Relaxed structures from a DFT study of SiH3 adsorbed on hydroxylated monoclinic ZrO2(-111), with 4.5 bridging OH per nm²

They can include metastable forms and reference structures, such as a clean host or a free molecule. Learned potentials proposed many of the starting structures, and made any amorphous part.

A slab (H15O78SiZr36, net moment 1 μB), relaxed in r2SCAN+rVV10 with the first 45 atoms held:
130
Lattice="11.9703 0 0 -4.9808 11.1149 0 0 0 27" pbc="T T F"
H 0.136 2.003 5.001
H 6.455 5.707 5.001
H 0.808 9.414 5
H 7.439 2.711 5.131
H 1.79 6.416 5.131
H -3.862 10.115 5.135
O -0.314 2.757 5.399
O 6.005 6.461 5.4
O 0.357 10.167 5.4
O 7.946 3.331 5.665
O 2.297 7.037 5.664
O -3.355 10.739 5.665
O 10.665 0.424 6.316
O 5.014 4.129 6.315
O -0.636 7.834 6.316
O 4.149 0.677 6.63
O 8.146 0.699 6.563
Zr 9.684 2.355 6.648
O -1.501 4.382 6.631
O 2.496 4.404 6.561
Zr 4.033 6.059 6.648
O -3.155 8.109 6.562
O 4.819 8.087 6.63
Zr -1.617 9.764 6.647
Zr 3.741 2.632 7.046
Zr -1.91 6.337 7.046
Zr 4.411 10.042 7.046
Zr 6.226 0.108 7.101
Zr 0.575 3.813 7.1
Zr 6.894 7.518 7.101
O 1.75 2.014 7.175
O 8.07 5.719 7.178
O 2.42 9.424 7.178
Zr 0.501 0.4 7.405
Zr 6.821 4.106 7.405
Zr 1.17 7.811 7.405
O 5.89 2.14 7.743
O 0.24 5.845 7.743
O 6.559 9.55 7.743
O -0.659 2.231 8.026
O 5.661 5.936 8.027
O 0.011 9.641 8.027
O 8.57 3.07 8.241
O 2.919 6.775 8.241
O -2.731 10.48 8.24
O 3.798 3.021 8.979
O -1.861 6.705 8.992
O 4.474 10.421 8.99
O 6.683 0.187 9.309
O 1.024 3.905 9.312
O 7.356 7.594 9.327
O 0.239 0.311 9.543
O 6.566 4.026 9.546
O 0.909 7.728 9.544
Zr 5.56 2.031 9.838
Zr -0.095 5.738 9.843
Zr 6.233 9.438 9.852
O 4.245 0.464 10.013
O 4.919 7.875 10.019
O -1.404 4.165 10.05
Zr -0.276 2.334 10.162
Zr 6.039 6.039 10.181
Zr 0.386 9.75 10.168
Zr 8.617 3.545 10.291
Zr 2.968 7.27 10.256
Zr -2.68 10.963 10.253
O 9.749 1.724 10.439
O 4.088 5.441 10.415
O -1.565 9.129 10.414
Zr 8.429 0.158 10.572
Zr 2.773 3.874 10.567
Zr -2.882 7.561 10.595
O 1.787 1.877 10.855
O 8.097 5.556 10.925
O 2.449 9.293 10.884
O 7.295 1.991 11.076
O 1.647 5.711 11.102
O -3.999 9.402 11.113
O 4.537 2.908 11.421
O -1.115 6.595 11.444
O 5.23 10.294 11.458
O -0.223 2.786 12.2
O 6.085 6.523 12.211
O 0.442 10.23 12.189
O 3.332 7.371 12.39
O -2.316 11.068 12.389
O 8.987 3.623 12.495
O 8.17 0.063 12.671
O 2.441 3.763 12.66
O -3.219 7.46 12.698
Zr 1.542 1.769 13.006
Zr 2.177 9.201 13.025
Zr 7.823 5.458 13.073
O 0.244 0.174 13.251
Zr 7.648 2.025 13.346
O 6.551 3.877 13.333
Zr 2.132 5.811 13.308
O 0.932 7.606 13.278
Zr -3.553 9.498 13.32
Zr 4.548 3.268 13.365
Zr -1.077 6.998 13.378
Zr 5.266 10.662 13.405
O 5.71 1.468 13.722
Zr -1.224 3.663 13.768
O 0.176 5.235 13.796
O 4.162 5.239 13.785
Zr 4.959 7.253 13.794
O -1.477 8.937 13.796
Zr -0.7 10.963 13.785
O 6.48 8.924 13.851
O 9.798 1.584 14.141
O 3.286 1.773 14.135
O 3.988 9.175 14.107
O -2.341 5.494 14.157
O 0.507 2.603 14.654
O 1.069 10.031 14.747
O 6.686 6.302 14.774
O 2.998 6.863 15.026
O -2.679 10.548 15.024
H 7.781 1.07 15.178
H 1.618 10.691 15.199
H 1.845 0.18 15.426
H 7.192 6.862 15.37
H 2.552 7.616 15.43
H 0.773 2.785 15.556
Si 9.05 1.897 15.768
O 10.186 3.282 15.878
H 9.763 4.01 16.344
H 9.719 0.746 16.456
H 8.199 2.482 16.877

A slab (H15O78SiZr36, net moment 1 μB), relaxed in r2SCAN+rVV10 with the first 45 atoms held:
130
Lattice="11.9703 0 0 -4.9808 11.1149 0 0 0 27" pbc="T T F"
H 0.136 2.003 5.001
H 6.455 5.707 5.001
H 0.808 9.414 5
H 7.439 2.711 5.131
H 1.79 6.416 5.131
H -3.862 10.115 5.135
O -0.314 2.757 5.399
O 6.005 6.461 5.4
O 0.357 10.167 5.4
O 7.946 3.331 5.665
O 2.297 7.037 5.664
O -3.355 10.739 5.665
O 10.665 0.424 6.316
O 5.014 4.129 6.315
O -0.636 7.834 6.316
O 4.149 0.677 6.63
O 8.146 0.699 6.563
Zr 9.684 2.355 6.648
O -1.501 4.382 6.631
O 2.496 4.404 6.561
Zr 4.033 6.059 6.648
O -3.155 8.109 6.562
O 4.819 8.087 6.63
Zr -1.617 9.764 6.647
Zr 3.741 2.632 7.046
Zr -1.91 6.337 7.046
Zr 4.411 10.042 7.046
Zr 6.226 0.108 7.101
Zr 0.575 3.813 7.1
Zr 6.894 7.518 7.101
O 1.75 2.014 7.175
O 8.07 5.719 7.178
O 2.42 9.424 7.178
Zr 0.501 0.4 7.405
Zr 6.821 4.106 7.405
Zr 1.17 7.811 7.405
O 5.89 2.14 7.743
O 0.24 5.845 7.743
O 6.559 9.55 7.743
O -0.659 2.231 8.026
O 5.661 5.936 8.027
O 0.011 9.641 8.027
O 8.57 3.07 8.241
O 2.919 6.775 8.241
O -2.731 10.48 8.24
O 3.797 3.019 8.978
O -1.861 6.705 8.992
O 4.47 10.416 8.992
O 6.684 0.19 9.311
O 1.024 3.905 9.313
O 7.357 7.594 9.328
O 0.239 0.31 9.544
O 6.566 4.024 9.548
O 0.912 7.73 9.544
Zr 5.559 2.03 9.838
Zr -0.095 5.738 9.842
Zr 6.234 9.438 9.851
O 4.245 0.465 10.015
O 4.922 7.874 10.026
O -1.403 4.165 10.052
Zr -0.28 2.334 10.167
Zr 6.04 6.039 10.183
Zr 0.387 9.749 10.167
Zr 8.615 3.545 10.288
Zr 2.97 7.269 10.258
Zr -2.681 10.963 10.253
O 9.74 1.72 10.422
O 4.088 5.442 10.411
O -1.564 9.13 10.412
Zr 8.429 0.158 10.579
Zr 2.771 3.875 10.565
Zr -2.88 7.561 10.597
O 1.785 1.877 10.855
O 8.098 5.558 10.928
O 2.453 9.295 10.888
O 7.287 1.986 11.097
O 1.647 5.711 11.102
O -3.999 9.401 11.115
O 4.538 2.917 11.415
O -1.11 6.599 11.442
O 5.231 10.299 11.456
O -0.248 2.748 12.207
O 6.084 6.507 12.218
O 0.444 10.229 12.184
O 3.337 7.368 12.392
O -2.317 11.066 12.39
O 8.98 3.599 12.456
O 8.175 0.082 12.689
O 2.434 3.76 12.657
O -3.215 7.457 12.7
Zr 1.533 1.769 13.005
Zr 2.181 9.2 13.026
Zr 7.833 5.457 13.079
O 0.25 0.168 13.277
Zr 7.667 2.056 13.339
Zr 2.126 5.807 13.312
O 0.938 7.606 13.275
Zr -3.542 9.493 13.326
Zr 4.544 3.264 13.358
O 6.56 3.865 13.363
Zr -1.067 6.99 13.378
Zr 5.278 10.646 13.405
O 5.711 1.475 13.699
Zr -1.254 3.646 13.791
O 0.18 5.233 13.816
O 4.157 5.23 13.789
Zr 4.959 7.246 13.798
O -1.467 8.935 13.793
O 6.48 8.914 13.839
Zr -0.693 10.962 13.778
O 3.287 1.776 14.136
O -2.335 5.487 14.137
O 3.991 9.171 14.111
O 9.79 1.545 14.199
O 0.515 2.593 14.675
O 1.087 10.041 14.738
O 6.688 6.29 14.768
O 3.001 6.858 15.029
O -2.663 10.545 15.025
H 1.674 10.691 15.159
H 1.855 0.179 15.42
H 7.188 6.764 15.438
H 2.554 7.611 15.433
O 7.762 1.223 15.467
H 0.928 2.938 15.468
H 10.365 3.282 15.733
Si 9.303 2.083 15.84
H 7.07 1.559 16.046
H 10.123 1.126 16.638
H 8.576 2.909 16.879

A slab (H15O78SiZr36, net moment 1 μB), relaxed in r2SCAN+rVV10 with the first 45 atoms held:
130
Lattice="11.9703 0 0 -4.9808 11.1149 0 0 0 27" pbc="T T F"
H 0.136 2.003 5.001
H 6.455 5.707 5.001
H 0.808 9.414 5
H 7.439 2.711 5.131
H 1.79 6.416 5.131
H -3.862 10.115 5.135
O -0.314 2.757 5.399
O 6.005 6.461 5.4
O 0.357 10.167 5.4
O 7.946 3.331 5.665
O 2.297 7.037 5.664
O -3.355 10.739 5.665
O 10.665 0.424 6.316
O 5.014 4.129 6.315
O -0.636 7.834 6.316
O 4.149 0.677 6.63
O 8.146 0.699 6.563
Zr 9.684 2.355 6.648
O -1.501 4.382 6.631
O 2.496 4.404 6.561
Zr 4.033 6.059 6.648
O -3.155 8.109 6.562
O 4.819 8.087 6.63
Zr -1.617 9.764 6.647
Zr 3.741 2.632 7.046
Zr -1.91 6.337 7.046
Zr 4.411 10.042 7.046
Zr 6.226 0.108 7.101
Zr 0.575 3.813 7.1
Zr 6.894 7.518 7.101
O 1.75 2.014 7.175
O 8.07 5.719 7.178
O 2.42 9.424 7.178
Zr 0.501 0.4 7.405
Zr 6.821 4.106 7.405
Zr 1.17 7.811 7.405
O 5.89 2.14 7.743
O 0.24 5.845 7.743
O 6.559 9.55 7.743
O -0.659 2.231 8.026
O 5.661 5.936 8.027
O 0.011 9.641 8.027
O 8.57 3.07 8.241
O 2.919 6.775 8.241
O -2.731 10.48 8.24
O 3.802 3.014 8.992
O -1.849 6.728 8.978
O 4.46 10.41 8.99
O 6.686 0.187 9.326
O 1.039 3.898 9.315
O 7.343 7.609 9.313
O 0.244 0.321 9.542
O 6.56 4.013 9.545
O 0.92 7.729 9.547
Zr -0.097 5.735 9.834
Zr 6.226 9.445 9.845
Zr 5.56 2.03 9.858
O 4.248 0.462 10.014
O -1.403 4.169 10.005
O 4.917 7.872 10.068
Zr -0.282 2.343 10.168
Zr 6.048 6.031 10.172
Zr 0.39 9.745 10.177
Zr 8.62 3.555 10.253
Zr 2.974 7.259 10.28
Zr -2.68 10.97 10.257
O 9.74 1.727 10.412
O 4.083 5.435 10.442
O -1.56 9.141 10.415
Zr 8.424 0.158 10.589
Zr 2.789 3.854 10.586
Zr -2.883 7.575 10.567
O 1.78 1.883 10.888
O 8.127 5.58 10.851
O 2.457 9.269 10.915
O 7.305 1.994 11.115
O 1.632 5.698 11.1
O -4.004 9.412 11.101
O -1.118 6.601 11.424
O 5.22 10.327 11.435
O 4.549 2.876 11.463
O -0.226 2.842 12.192
O 6.1 6.426 12.19
O 0.439 10.229 12.205
O 8.988 3.657 12.393
O -2.307 11.068 12.385
O 3.281 7.327 12.514
O 8.093 0.051 12.692
O 2.487 3.786 12.699
O -3.215 7.471 12.665
Zr 1.516 1.792 13.019
Zr 7.845 5.47 13.008
Zr 2.183 9.187 13.061
O 0.269 0.21 13.237
Zr 7.767 2.083 13.326
O 6.577 3.862 13.28
Zr 1.987 5.783 13.269
O 0.887 7.593 13.299
Zr -3.514 9.523 13.311
Zr 4.63 3.207 13.447
Zr -1.111 6.978 13.361
Zr 5.258 10.706 13.375
Zr 5.121 7.448 13.738
O 5.829 1.473 13.835
O 9.835 1.531 13.793
Zr -1.364 3.554 13.786
O 0.103 5.188 13.767
O -1.485 8.936 13.8
Zr -0.686 10.946 13.792
O 6.531 8.992 13.872
O 3.321 1.737 14.094
O 4.049 5.25 14.092
O -2.35 5.476 14.13
O 3.972 9.207 14.16
O 6.814 6.313 14.682
O 0.4 2.598 14.751
O 1.034 9.98 14.776
O 8.639 3.134 15.03
O -2.653 10.566 15.029
H 0.945 3.163 15.314
H 1.882 0.207 15.429
H 8.161 3.871 15.427
O 2.437 6.266 15.385
H 1.548 10.541 15.366
H 7.249 6.67 15.459
H 4.78 3.756 15.653
Si 3.743 4.975 15.743
H 1.794 6.504 16.057
H 2.655 4.028 16.174
H 4.426 5.707 16.83

A slab (H15O78SiZr36, net moment 1 μB), relaxed in r2SCAN+rVV10 with the first 45 atoms held:
130
Lattice="11.9703 0 0 -4.9808 11.1149 0 0 0 27" pbc="T T F"
H 0.136 2.003 5.001
H 6.455 5.707 5.001
H 0.808 9.414 5
H 7.439 2.711 5.131
H 1.79 6.416 5.131
H -3.862 10.115 5.135
O -0.314 2.757 5.399
O 6.005 6.461 5.4
O 0.357 10.167 5.4
O 7.946 3.331 5.665
O 2.297 7.037 5.664
O -3.355 10.739 5.665
O 10.665 0.424 6.316
O 5.014 4.129 6.315
O -0.636 7.834 6.316
O 4.149 0.677 6.63
O 8.146 0.699 6.563
Zr 9.684 2.355 6.648
O -1.501 4.382 6.631
O 2.496 4.404 6.561
Zr 4.033 6.059 6.648
O -3.155 8.109 6.562
O 4.819 8.087 6.63
Zr -1.617 9.764 6.647
Zr 3.741 2.632 7.046
Zr -1.91 6.337 7.046
Zr 4.411 10.042 7.046
Zr 6.226 0.108 7.101
Zr 0.575 3.813 7.1
Zr 6.894 7.518 7.101
O 1.75 2.014 7.175
O 8.07 5.719 7.178
O 2.42 9.424 7.178
Zr 0.501 0.4 7.405
Zr 6.821 4.106 7.405
Zr 1.17 7.811 7.405
O 5.89 2.14 7.743
O 0.24 5.845 7.743
O 6.559 9.55 7.743
O -0.659 2.231 8.026
O 5.661 5.936 8.027
O 0.011 9.641 8.027
O 8.57 3.07 8.241
O 2.919 6.775 8.241
O -2.731 10.48 8.24
O 3.789 3.001 8.992
O -1.846 6.717 8.99
O 4.468 10.432 8.979
O 6.675 0.201 9.313
O 1.036 3.889 9.327
O 7.352 7.597 9.308
O 0.246 0.322 9.546
O 6.56 4.023 9.544
O 0.908 7.721 9.544
Zr 5.555 2.034 9.843
Zr 6.23 9.441 9.839
Zr -0.087 5.733 9.852
O -1.401 4.171 10.019
O 4.915 7.874 10.014
O 4.247 0.46 10.05
Zr -0.281 2.334 10.181
Zr 6.036 6.045 10.169
Zr 0.394 9.744 10.162
Zr 8.619 3.566 10.256
Zr 2.97 7.258 10.253
Zr -2.684 10.955 10.291
O 9.739 1.737 10.415
O 4.086 5.425 10.415
O -1.552 9.134 10.439
Zr 8.424 0.169 10.567
Zr 2.768 3.856 10.596
Zr -2.871 7.568 10.573
O 1.777 1.851 10.926
O 8.099 5.588 10.885
O 2.456 9.287 10.855
O 7.298 2.007 11.103
O 1.651 5.697 11.113
O -4.006 9.401 11.076
O 4.536 2.891 11.445
O 5.206 10.319 11.421
O -1.09 6.589 11.458
O -0.235 2.819 12.21
O 6.092 6.526 12.189
O 0.446 10.196 12.201
O 8.983 3.668 12.391
O 3.334 7.364 12.389
O -2.313 11.034 12.495
O 8.091 0.059 12.66
O 2.432 3.755 12.699
O -3.131 7.474 12.671
Zr 7.828 5.497 13.025
Zr 2.211 9.18 13.006
Zr 1.504 1.753 13.073
O 0.913 7.585 13.25
O 0.231 0.173 13.333
Zr 7.783 2.107 13.308
O 6.582 3.902 13.279
Zr 2.098 5.794 13.32
Zr -3.653 9.436 13.346
Zr 4.574 3.294 13.378
Zr -1.054 6.959 13.406
Zr 5.217 10.679 13.365
O 6.379 8.879 13.722
O 5.827 1.53 13.799
O 9.812 1.535 13.785
Zr -1.36 3.55 13.795
O 4.174 5.233 13.797
Zr 4.95 7.259 13.786
Zr -0.554 11.074 13.77
O 0.16 5.22 13.852
O -2.332 5.472 14.108
O -1.504 8.994 14.145
O 3.955 9.185 14.136
O 3.31 1.79 14.157
O 6.72 6.329 14.747
O 1.175 10.01 14.656
O 0.367 2.599 14.774
O 8.649 3.159 15.026
O 2.97 6.844 15.023
H 7.268 6.99 15.198
H -3.523 8.486 15.178
H 0.874 3.161 15.367
H 8.203 3.912 15.43
H 2.513 7.591 15.425
H 1.465 10.225 15.544
Si -2.253 9.31 15.77
O -1.118 10.696 15.878
H 3.441 0.309 16.344
H -1.589 8.159 16.461
H -3.105 9.899 16.877
